Relaxed surfaces of ZrNi4Ge2 (P42/mnm)

Miller indices refer to the conventional cell with roughly a = 7.0 Å, c = 3.7 Å. A slab's termination, or an adsorbate's site, needn't be the most stable one. Unless it was free, the lattice is the bulk crystal's, which may come from another functional.

A (110) slab (12 Ge, 24 Ni and 6 Zr atoms), relaxed in LDA with the first 14 atoms held:
42
Lattice="3.7168 0 0 0 9.7518 0 0 0 28.3744" pbc="T T F"
Zr 1.858 0 12.376
Ge 1.858 2.772 12.376
Zr 0 4.876 12.376
Ge 1.858 6.98 12.376
Ni 0 2.163 13.629
Ni 0 7.589 13.629
Ge 0 0 14.48
Ni 1.858 3.623 14.539
Ni 1.858 6.129 14.539
Ni 1.858 1.253 15.089
Ge 0 4.876 15.148
Ni 1.858 8.498 15.089
Ni 0 2.713 15.998
Ni 0 7.039 15.998
Ge 1.858 2.102 7.345
Ge 1.858 7.65 7.345
Zr 0 0 7.706
Zr 1.858 4.876 7.768
Ni 0 2.72 8.637
Ni 0 7.032 8.637
Ni 1.858 1.245 9.585
Ni 1.858 8.507 9.585
Ge 0 4.876 9.664
Ni 1.858 3.596 10.171
Ni 1.858 6.156 10.171
Ge 0 0 10.373
Ni 0 2.206 11.084
Ni 0 7.546 11.084
Zr 0 0 17.309
Ge 1.858 2.082 17.251
Zr 1.858 4.876 17.344
Ge 1.858 7.67 17.251
Ni 0 2.913 18.41
Ni 0 6.839 18.41
Ni 1.858 1.224 19.397
Ni 1.858 8.528 19.397
Ni 1.858 3.595 19.779
Ni 1.858 6.157 19.779
Ge 0 4.876 20.016
Ge 0 0 20.261
Ni 0 2.276 20.601
Ni 0 7.476 20.601

A (211) slab (20 Ge, 40 Ni and 10 Zr atoms), relaxed in LDA:
70
Lattice="7.8335 0 0 -3.5271 9.5062 0 0 0 26.0892" pbc="T T F"
Ge 3.937 1.994 7.497
Ni 1.523 9.47 7.681
Ge -0.117 1.512 7.783
Ni 1.791 2.763 8.126
Ni 2.77 7.13 8.081
Ge 0.536 7.504 8.249
Ni 1.301 5.286 8.387
Zr 2.192 0.035 8.465
Ni -0.439 3.672 8.511
Zr 4.144 4.594 8.499
Ni -1.107 5.968 8.603
Ge 4.9 7.301 8.807
Ni 5.745 1.829 8.996
Ni 3.549 9.227 9.032
Ni 3.41 2.097 9.873
Ni 1.101 9.335 9.99
Ge 2.052 3.967 10.082
Ge 5.989 3.704 10.33
Ni 0.03 5.055 10.501
Zr 2.457 6.782 10.538
Ni -0.457 7.513 10.487
Zr 0.347 1.972 10.711
Ni 5.487 5.97 10.7
Ni -2.823 8.419 10.887
Ge 2.606 0.242 11.094
Ge 2.979 9.423 11.325
Ni 3.965 4.113 11.354
Ni 5.206 1.83 11.459
Ni 1.599 4.379 12.284
Ni 2.849 2.181 12.353
Ge 0.355 6.345 12.377
Ge 4.261 6.004 12.649
Ni -1.678 7.362 12.766
Ni 1.285 0.305 12.974
Zr -1.374 4.256 13.045
Zr 0.779 9.009 13.045
Ni 3.801 8.206 13.115
Ni 6.763 1.149 13.324
Ge 0.825 2.507 13.441
Ge 4.731 2.166 13.712
Ni 2.237 6.33 13.736
Ni 3.487 4.133 13.805
Ni -0.121 6.681 14.63
Ni 1.121 4.398 14.735
Ge -1.42 8.595 14.764
Ge 2.479 8.269 14.995
Ni 0.075 0.092 15.202
Ni -0.401 2.541 15.389
Zr 4.739 6.539 15.378
Ni 5.543 0.998 15.602
Zr 2.629 1.729 15.551
Ni 5.056 3.456 15.588
Ge -0.904 4.807 15.759
Ge 3.034 4.544 16.007
Ni 0.457 8.682 16.099
Ni 1.675 6.415 16.217
Ni -0.659 6.682 17.093
Ni -1.99 8.791 17.058
Ge 0.186 1.21 17.282
Ni 6.193 2.543 17.486
Zr 0.941 3.917 17.591
Ni 5.524 4.84 17.578
Zr 2.893 8.476 17.625
Ni 3.785 3.225 17.703
Ge 4.549 1.007 17.84
Ni 2.315 1.381 18.008
Ni 3.294 5.748 17.963
Ge 5.203 6.999 18.306
Ni 0.035 8.547 18.408
Ge 1.148 6.517 18.592

A (221) slab (20 Ge, 40 Ni and 10 Zr atoms), relaxed in LDA with the first 28 atoms held:
70
Lattice="9.7518 0 0 4.8759 8.8901 0 0 0 24.9133" pbc="T T F"
Ni 7.039 6.903 10.529
Ni 12.465 6.903 10.529
Ni 2.713 2.421 10.587
Ni 7.039 2.421 10.587
Zr 4.876 4.662 10.558
Ge 7.648 4.662 10.558
Ge 11.856 4.662 10.558
Ni 3.623 0.066 10.788
Ni 6.129 0.066 10.788
Ge 4.876 1.954 11.298
Zr 9.752 6.216 11.577
Ge 9.752 1.587 11.857
Ni 8.498 3.476 12.366
Ni 11.005 3.476 12.366
Ni 2.163 1.121 12.568
Ni 7.589 1.121 12.568
Ni 7.039 5.528 12.625
Ni 12.465 5.528 12.625
Zr 4.876 7.77 12.596
Ge 7.648 7.77 12.596
Ge 11.856 7.77 12.596
Ni 3.623 3.174 12.826
Ni 6.129 3.174 12.826
Ge 4.876 5.062 13.336
Zr 4.876 0.434 13.616
Ge 9.752 4.695 13.895
Ni 8.498 6.583 14.405
Ni 11.005 6.583 14.405
Ge 4.876 4.447 7.66
Zr 4.876 8.842 7.891
Ge 2.098 1.673 8.331
Ge 7.654 1.673 8.331
Ni 3.6 6.256 8.383
Ni 6.151 6.256 8.383
Ni 2.849 3.872 8.535
Ni 6.903 3.872 8.535
Ni 7.518 8.283 8.591
Ni 11.986 8.283 8.591
Zr 4.876 1.749 8.656
Ni 8.518 5.899 8.87
Ni 10.985 5.899 8.87
Ge 9.752 7.849 8.983
Zr 9.752 3.17 9.514
Ge 4.876 7.322 9.982
Ni 1.25 0.416 10.278
Ni 8.501 0.416 10.278
Zr 9.752 1.885 14.636
Ge 2.731 2.004 14.613
Ge 7.021 2.004 14.613
Ni 7.581 4.25 14.603
Ni 11.923 4.25 14.603
Ni 6.866 8.619 14.6
Ni 12.638 8.619 14.6
Ni 3.615 6.253 14.84
Ni 6.137 6.253 14.84
Zr 4.876 3.446 15.625
Ge 4.876 7.854 15.88
Ge 9.752 7.734 16.211
Ni 3.661 0.807 16.254
Ni 6.091 0.807 16.254
Zr 9.752 4.989 16.524
Ni 7.494 7.365 16.512
Ni 12.01 7.365 16.512
Ni 1.297 0.648 16.688
Ni 8.455 0.648 16.688
Ni 2.07 2.917 16.651
Ni 7.682 2.917 16.651
Ge 2.812 5.116 16.75
Ge 6.94 5.116 16.75
Ge 9.752 2.386 17.515

A (210) slab (32 Ge, 64 Ni and 16 Zr atoms), relaxed in LDA:
112
Lattice="3.7168 0 0 0 30.8379 0 0 0 27.3352" pbc="T T F"
Ni 1.858 22.959 7.907
Zr 1.858 29.024 7.914
Ge 0 24.259 8.047
Ni 1.858 7.284 8.06
Ge 0 8.58 8.052
Ni 0 11.178 8.239
Ni 0 27.09 8.206
Ge 1.858 1.028 8.274
Ge 1.858 16.498 8.409
Ni 1.858 25.472 8.46
Ni 1.858 9.715 8.661
Ni 0 21.863 8.827
Ni 0 6.281 8.97
Zr 0 18.463 9.142
Zr 0 2.96 9.21
Ge 0 13.262 9.193
Ni 0 15.59 9.325
Ge 1.858 20.531 9.251
Ni 0 0.139 9.357
Ge 1.858 5 9.387
Ni 1.858 11.849 9.706
Ge 0 28.698 9.838
Ni 1.858 27.321 9.902
Ni 0 9.898 10.148
Ni 0 25.585 10.106
Ni 1.858 14.22 10.329
Zr 1.858 23.214 10.378
Zr 1.858 7.64 10.598
Ni 1.858 29.747 10.59
Ni 1.858 1.281 10.672
Ni 1.858 16.633 10.716
Ni 0 20.658 10.901
Ni 0 5.232 11.103
Ni 1.858 19.054 11.288
Ni 1.858 3.631 11.435
Ge 1.858 10.331 11.462
Ge 1.858 25.74 11.566
Ni 0 15.292 11.713
Ge 0 17.627 11.708
Ge 0 2.214 11.784
Ni 0 30.738 11.893
Zr 0 12.346 11.986
Zr 0 27.701 12.35
Ge 0 22.471 12.376
Ni 0 9.304 12.472
Ni 0 24.787 12.475
Ni 1.858 21.097 12.579
Ge 0 6.979 12.661
Ge 1.858 14.322 12.674
Ni 1.858 5.622 12.808
Ge 1.858 29.735 12.928
Ni 0 19.478 13.045
Ni 0 4.008 13.235
Ni 1.858 23.456 13.45
Ni 1.858 8.026 13.578
Zr 1.858 16.946 13.64
Zr 1.858 1.557 13.695
Ni 1.858 10.477 13.757
Ni 1.858 25.884 13.885
Ni 0 14.494 14.1
Ni 0 29.863 14.29
Ge 1.858 19.606 14.407
Ni 1.858 12.88 14.528
Ge 1.858 4.181 14.662
Ge 0 11.524 14.674
Ni 1.858 28.243 14.756
Ni 0 9.199 14.863
Ni 0 24.554 14.86
Zr 0 21.64 14.986
Ge 0 26.87 14.959
Zr 0 6.157 15.349
Ni 0 18.603 15.442
Ge 0 0.876 15.627
Ni 0 3.211 15.622
Ge 0 16.289 15.551
Ge 1.858 23.601 15.769
Ge 1.858 8.172 15.873
Ni 1.858 14.872 15.9
Ni 1.858 30.287 16.047
Ni 0 13.27 16.232
Ni 0 28.683 16.435
Ni 1.858 1.87 16.619
Zr 1.858 10.863 16.738
Ni 1.858 17.222 16.663
Ni 1.858 19.594 16.746
Ni 1.858 4.282 17.006
Zr 1.858 26.127 16.957
Ni 0 8.605 17.187
Ni 0 23.756 17.229
Ni 1.858 22.02 17.433
Ge 0 20.642 17.497
Ni 1.858 6.654 17.629
Ge 1.858 13.503 17.948
Ni 0 2.913 18.01
Ni 0 18.364 17.978
Ge 0 5.241 18.143
Zr 0 15.543 18.125
Ge 1.858 28.81 18.084
Zr 0 0.04 18.193
Ni 0 12.222 18.365
Ni 0 27.477 18.508
Ni 1.858 8.788 18.674
Ge 1.858 2.004 18.926
Ni 1.858 23.868 18.875
Ni 0 7.325 19.096
Ge 1.858 17.475 19.061
Ni 0 22.251 19.129
Ge 0 9.923 19.283
Ni 1.858 11.219 19.275
Ge 0 25.082 19.288
Zr 1.858 20.316 19.421
Ni 1.858 26.382 19.429

A (100) slab (8 Ge, 16 Ni and 4 Zr atoms), relaxed in LDA with the first 11 atoms held:
28
Lattice="3.7168 0 0 0 6.8956 0 0 0 28.1479" pbc="T T F"
Ni 1.858 4.48 11.591
Ni 0 2.805 11.98
Ge 1.858 1.488 12.435
Ge 0 4.935 12.908
Ni 1.858 6.252 13.364
Ni 0 1.032 13.752
Zr 1.858 3.448 14.396
Ni 0 5.864 15.039
Ni 1.858 0.643 15.428
Ge 0 1.96 15.883
Ge 1.858 5.408 16.356
Zr 1.858 3.568 7.863
Ni 0 5.886 8.283
Ni 1.858 0.589 8.598
Ge 0 1.796 8.568
Ge 1.858 5.481 9.595
Ni 0 3.981 9.839
Ni 1.858 2.389 10.244
Zr 0 0.107 10.941
Ni 0 4.079 16.789
Ni 1.858 2.314 17.273
Zr 0 0.058 17.871
Ni 1.858 4.418 18.445
Ni 0 2.855 18.88
Ge 1.858 1.804 19.62
Ni 1.858 6.307 19.842
Ge 0 4.936 19.888
Ni 0 0.707 20.318

A (201) slab (20 Ge, 40 Ni and 10 Zr atoms), relaxed in LDA:
70
Lattice="6.8956 0 0 0 10.1395 0 0 0 27.3892" pbc="T T F"
Ge 4.838 4.162 7.735
Ni 4.447 1.903 7.805
Ni 3.93 9.412 7.937
Ge 1.726 8.875 8.035
Zr 3.619 6.698 8.269
Ni 2.37 0.986 8.557
Ni 2.802 3.358 8.619
Ge 5.731 0.37 8.822
Ni 6.207 5.704 8.853
Ni 5.803 8.183 8.876
Ge 1.512 5.12 9.208
Zr 6.827 2.857 9.354
Ni 1.053 7.348 9.621
Ni 0.707 9.791 9.869
Ni 4.073 1.932 10.103
Ni 4.458 4.501 10.086
Ge 4.999 6.729 10.517
Zr 3.546 9.255 10.454
Ge 1.9 1.436 10.739
Ni 2.373 3.708 10.983
Ni 2.791 6.17 10.97
Ni 5.889 0.785 11.234
Ni 6.281 8.433 11.346
Ge 5.375 3.048 11.668
Zr 0.096 5.395 11.77
Ge 1.539 7.854 11.896
Ni 0.627 2.49 12.309
Ni 1.043 10.09 12.304
Ni 4.097 4.781 12.547
Ni 4.456 7.283 12.639
Ge 4.932 9.536 12.861
Zr 3.436 1.732 13.095
Ge 2.01 4.106 13.262
Ni 2.378 6.378 13.502
Ni 2.799 8.862 13.596
Ni 6.247 1.056 13.793
Ni 5.826 3.54 13.887
Ge 5.457 5.812 14.127
Zr 6.884 8.186 14.294
Ge 1.484 0.382 14.528
Ni 1.008 2.635 14.75
Ni 0.649 5.137 14.842
Ni 4.075 7.428 15.08
Ni 4.491 9.967 15.086
Ge 4.987 2.064 15.493
Zr 3.544 4.523 15.619
Ge 1.928 6.87 15.721
Ni 2.833 1.485 16.043
Ni 2.441 9.133 16.155
Ni 6.239 3.748 16.419
Ni 5.821 6.21 16.406
Ge 5.348 8.482 16.65
Zr 0.098 0.663 16.936
Ge 1.551 3.189 16.872
Ni 1.01 5.417 17.303
Ni 0.625 7.986 17.286
Ni 4.154 0.126 17.52
Ni 4.5 2.569 17.768
Zr 3.379 7.061 18.035
Ge 4.959 4.798 18.181
Ni 2.355 1.735 18.513
Ni 2.76 4.214 18.536
Ge 2.283 9.547 18.567
Ni 6.25 6.56 18.77
Ni 5.818 8.931 18.832
Zr 0.172 3.22 19.12
Ge 5.174 1.042 19.354
Ni 0.483 0.505 19.452
Ni 0.999 8.014 19.584
Ge 1.39 5.756 19.654

A (111) slab (32 Ge, 64 Ni and 16 Zr atoms), relaxed in LDA:
112
Lattice="7.8335 0 0 -3.5271 15.2648 0 0 0 26.8238" pbc="T T F"
Zr 7.437 0.269 7.866
Ni 3.054 8.692 8.145
Ni 4.543 10.49 8.055
Ni 4.851 0.783 8.189
Ni 6.253 2.672 8.223
Ni 2.322 1.173 8.308
Ge 3.954 2.86 8.34
Ni 3.771 12.779 8.291
Ge 2.351 10.895 8.385
Ni 5.094 4.842 8.454
Ni 0.779 9.246 8.489
Ge 4.03 6.797 8.797
Ge -1.374 9.746 8.844
Ge -1.962 13.978 8.833
Ge 0.604 2.542 8.912
Ge -0.131 6.392 8.971
Ge 1.975 14.006 8.976
Zr 2.172 4.773 9.218
Zr 0.066 12.065 9.285
Ni -0.713 4.314 9.693
Ni 1.803 7.416 9.685
Ni -0.064 14.907 9.727
Ni -2.472 11.878 9.77
Ni 1.149 0.638 10.291
Ni 5.763 6.284 10.272
Ni -0.454 8.241 10.327
Ni 3.932 14.01 10.329
Zr 4.158 9.184 10.38
Zr 5.983 1.457 10.452
Ni 3.054 2.173 10.502
Ni 4.652 4.044 10.615
Ni 2.841 11.844 10.551
Ni 1.406 9.858 10.678
Ni 3.432 6.303 11.142
Ni 0.73 2.969 11.204
Ni -1.082 10.489 11.2
Ni 1.571 13.906 11.272
Ge 2.648 4.155 11.762
Ge 0.828 11.776 11.822
Ge 3.823 0.471 11.886
Ge 6.523 3.782 11.91
Ge 2.109 8.049 11.934
Ge 4.708 11.404 11.934
Zr -1.419 13.569 11.915
Zr 0.384 5.927 11.984
Ge 5.98 7.695 12.086
Ge 7.795 0.053 12.175
Ni 1.841 1.339 12.635
Ni 5.213 5.547 12.625
Ni 0.073 8.92 12.658
Ni 3.437 13.191 12.67
Ni 5.725 0.082 13.184
Ni 7.335 2.054 13.219
Ni 5.514 9.638 13.239
Ni 3.981 7.668 13.255
Zr 4.306 2.809 13.406
Zr 2.543 10.434 13.418
Ni 1.335 3.604 13.585
Ni 2.868 5.575 13.568
Ni -0.486 11.189 13.605
Ni 1.124 13.16 13.64
Ni 3.412 0.052 14.153
Ni 6.776 4.323 14.166
Ni 1.637 7.695 14.199
Ni 5.008 11.904 14.189
Ge -0.946 13.189 14.649
Ge 0.869 5.547 14.738
Zr -1.368 7.315 14.84
Ge 2.141 1.838 14.89
Ge 4.74 5.193 14.89
Ge 0.326 9.46 14.913
Ge 3.027 12.772 14.938
Zr -3.092 14.938 14.909
Ge 6.021 1.467 15.001
Ge 4.201 9.087 15.062
Ni 0.098 2.754 15.624
Ni -1.715 10.273 15.62
Ni 1.751 14.602 15.551
Ni 3.417 6.94 15.682
Ni 5.443 3.384 16.146
Ni 2.197 9.198 16.209
Ni 4.008 1.398 16.273
Ni 3.796 11.069 16.321
Zr 2.691 4.058 16.444
Zr 0.866 11.786 16.371
Ni -0.53 5.001 16.497
Ni -2.133 12.604 16.533
Ni -0.61 14.497 16.494
Ni 1.086 6.959 16.551
Ni 1.488 1.365 17.054
Ni 5.046 5.826 17.139
Ni -0.271 8.929 17.13
Ni 3.386 13.601 17.097
Zr 6.783 1.178 17.539
Zr 4.677 8.47 17.606
Ge 1.347 14.502 17.848
Ge -0.853 6.85 17.853
Ge -1.589 10.701 17.912
Ge 0.389 3.497 17.98
Ge 2.819 6.445 18.027
Ge -2.549 14.53 17.991
Ni 6.07 3.996 18.335
Ge 4.498 2.347 18.439
Ni 1.755 8.401 18.369
Ni 3.078 0.463 18.533
Ge 2.895 10.383 18.484
Ni 4.527 12.069 18.516
Ni 0.597 10.57 18.601
Ni 1.998 12.459 18.635
Ni 3.795 4.551 18.679
Ni 2.306 2.752 18.769
Zr -0.588 12.974 18.958

A (101) slab (16 Ge, 32 Ni and 8 Zr atoms), relaxed in LDA:
56
Lattice="6.8956 0 0 0 7.8335 0 0 0 28.0872" pbc="T T F"
Zr 6.883 0.506 7.952
Ge 1.532 6.179 8.097
Ge 2.044 2.29 8.359
Ni 6.649 2.947 8.537
Ni 6.219 5.448 8.749
Ni 3.724 5.709 8.66
Ni 4.546 1.57 8.9
Ni 2.521 0.209 9.303
Ni 1.462 4.353 9.425
Ge 4.727 3.766 9.516
Ge 5.128 7.312 9.692
Ni 0.57 6.791 10.246
Ni 2.865 2.645 10.446
Zr 6.706 1.836 10.783
Ni 6.222 4.795 11.118
Zr 3.318 5.71 11.06
Ni 4.065 0.804 11.297
Ge 1.884 0.152 11.642
Ge 1.368 3.908 11.72
Ni 4.545 3.236 12.041
Ni 5.806 7.115 12.032
Ni 0.99 6.014 12.68
Ni 2.425 2.092 12.756
Ge 5.375 1.33 13.113
Ge 5.009 5.223 13.143
Ni 2.794 4.439 13.52
Ni 0.622 0.501 13.566
Zr 3.441 7.453 14.002
Zr 6.889 3.518 14.086
Ni 4.07 2.637 14.521
Ni 6.242 6.532 14.568
Ge 1.561 5.748 14.944
Ge 1.928 1.808 14.974
Ni 5.872 1.045 15.331
Ni 4.438 4.957 15.407
Ni 1.097 7.735 16.046
Ni 2.359 3.856 16.055
Ge 5.332 2.985 16.445
Ge 4.816 7.063 16.367
Ni 0.617 2.334 16.79
Zr 6.766 5.261 17.027
Ni 2.774 6.176 16.969
Zr 3.258 1.302 17.304
Ni 6.312 0.492 17.641
Ni 4.017 4.18 17.841
Ge 1.68 3.659 18.395
Ge 1.279 7.205 18.571
Ni 4.91 6.618 18.662
Ni 5.969 2.928 18.784
Ni 1.098 1.567 19.187
Ni 2.771 5.523 19.338
Ni 0.276 5.262 19.427
Ni 3.201 0.19 19.55
Ge 5.492 0.847 19.728
Ge 4.979 4.792 19.99
Zr 3.436 2.632 20.136

A (310) slab (20 Ge, 40 Ni and 10 Zr atoms), relaxed in LDA with the first 22 atoms held:
70
Lattice="3.7168 0 0 0 21.8057 0 0 0 25.6039" pbc="T T F"
Ge 0 0.941 10.92
Ni 1.858 2.334 10.936
Ni 1.858 12.991 11.428
Ge 1.858 19.326 11.562
Ge 1.858 9.021 11.861
Ni 1.858 15.356 11.996
Ni 1.858 4.207 12.487
Ge 0 5.601 12.503
Ni 0 2.495 12.648
Ni 0 7.916 12.71
Zr 1.858 0 12.802
Zr 0 10.903 12.802
Ni 0 13.89 12.894
Ni 0 19.311 12.956
Ge 0 16.205 13.101
Ni 1.858 17.598 13.117
Ni 1.858 6.449 13.608
Ge 1.858 12.784 13.743
Ge 1.858 2.48 14.042
Ni 1.858 8.815 14.176
Ni 1.858 19.471 14.668
Ge 0 20.865 14.684
Ge 1.858 0.286 7.536
Ni 1.858 6.582 8.045
Ge 0 18.728 8.06
Ge 0 7.865 8.252
Ni 0 21.059 8.347
Ni 0 15.935 8.395
Zr 0 2.114 8.539
Ni 1.858 17.408 8.507
Zr 1.858 12.638 8.559
Ni 0 10.658 8.668
Ni 0 5.42 8.823
Ni 1.858 9.014 8.791
Ge 1.858 4.07 9.097
Ni 1.858 19.647 9.232
Ge 1.858 15.315 9.541
Ni 1.858 0.124 9.84
Ni 0 8.98 10.429
Ni 1.858 10.747 10.355
Ge 0 12.139 10.417
Ni 0 14.439 10.509
Zr 1.858 6.554 10.56
Zr 0 17.392 10.605
Ni 0 20.437 10.711
Ni 0 4.017 10.753
Ni 0 1.369 14.893
Ni 0 17.788 14.851
Zr 0 4.413 14.999
Zr 1.858 15.252 15.044
Ni 0 7.367 15.095
Ge 0 9.667 15.187
Ni 1.858 11.059 15.249
Ni 0 12.826 15.175
Ni 1.858 21.682 15.763
Ge 1.858 6.491 16.063
Ni 1.858 2.158 16.372
Ge 1.858 17.735 16.507
Ni 1.858 12.792 16.813
Ni 0 16.386 16.781
Ni 0 11.148 16.935
Zr 1.858 9.167 17.045
Ni 1.858 4.397 17.097
Zr 0 19.692 17.065
Ni 0 5.871 17.209
Ni 0 0.747 17.257
Ge 0 13.941 17.352
Ge 0 3.077 17.544
Ni 1.858 15.224 17.559
Ge 1.858 21.52 18.068

A (301) slab (24 Ge, 48 Ni and 12 Zr atoms), relaxed in LDA:
84
Lattice="6.8956 0 0 0 13.1104 0 0 0 26.7295" pbc="T T F"
Ge 4.818 10.632 7.626
Ge 5.438 3.918 7.86
Zr 3.571 13.067 7.892
Ni 4.498 8.435 8.105
Ni 5.697 1.682 8.175
Ni 6.164 12.397 8.483
Ni 4.035 5.632 8.621
Ni 0.637 3.348 8.697
Ni 2.781 9.97 8.687
Ge 1.792 5.308 8.899
Ge 1.434 11.81 8.944
Ni 1.028 1.015 8.971
Ni 2.542 7.52 9.067
Zr 3.371 2.968 9.509
Ge 5.589 7.095 9.523
Zr 6.775 9.624 9.474
Ni 5.939 4.839 9.947
Ni 4.454 11.387 9.894
Ge 4.983 0.552 10.024
Ni 4.083 8.896 10.392
Ni 2.759 0.073 10.479
Ni 6.262 2.416 10.467
Ni 0.698 6.59 10.52
Ni 1.161 4.205 10.936
Ni 2.38 10.768 10.93
Ge 1.884 8.496 11.048
Ge 1.48 1.883 11.15
Zr 3.486 6.166 11.305
Zr 0.108 12.574 11.419
Ge 4.885 3.785 11.717
Ni 5.883 7.945 11.746
Ge 5.379 10.254 11.737
Ni 4.455 1.531 11.954
Ni 6.312 5.513 12.326
Ni 4.123 12.148 12.255
Ni 0.636 9.826 12.432
Ni 2.791 3.229 12.549
Ni 2.41 0.76 12.949
Ni 1.065 7.331 12.891
Ge 1.554 5.075 13.083
Ge 2.04 11.595 13.082
Zr 3.422 9.185 13.345
Zr 6.87 2.761 13.384
Ge 5.488 0.351 13.647
Ge 5.002 6.872 13.646
Ni 4.512 4.615 13.838
Ni 5.858 11.187 13.781
Ni 6.239 8.718 14.181
Ni 4.084 2.121 14.297
Ni 2.865 6.434 14.404
Ni 0.675 12.909 14.474
Ni 1.007 10.416 14.775
Ge 1.932 1.693 14.992
Ni 2.435 4.002 14.983
Ge 1.437 8.161 15.013
Zr 3.555 12.482 15.31
Zr 0.039 5.78 15.424
Ge 4.928 10.064 15.579
Ge 5.331 3.451 15.682
Ni 5.828 1.178 15.799
Ni 4.609 7.742 15.794
Ni 4.146 5.356 16.209
Ni 0.635 3.05 16.337
Ni 2.814 9.53 16.263
Ni 6.207 11.873 16.25
Ge 1.536 11.394 16.705
Ni 1.006 0.56 16.836
Ni 2.492 7.108 16.782
Ge 2.141 4.851 17.207
Zr 6.818 8.978 17.221
Zr 3.327 2.323 17.255
Ni 5.99 4.427 17.663
Ge 4.881 0.136 17.785
Ge 5.239 6.639 17.831
Ni 4.475 10.932 17.758
Ni 6.229 1.976 18.042
Ni 4.085 8.599 18.032
Ni 0.588 6.314 18.108
Ni 2.716 12.66 18.246
Ni 1.05 3.512 18.624
Ni 2.249 10.265 18.555
Zr 0.124 11.99 18.838
Ge 1.991 8.028 18.869
Ge 1.37 1.314 19.103
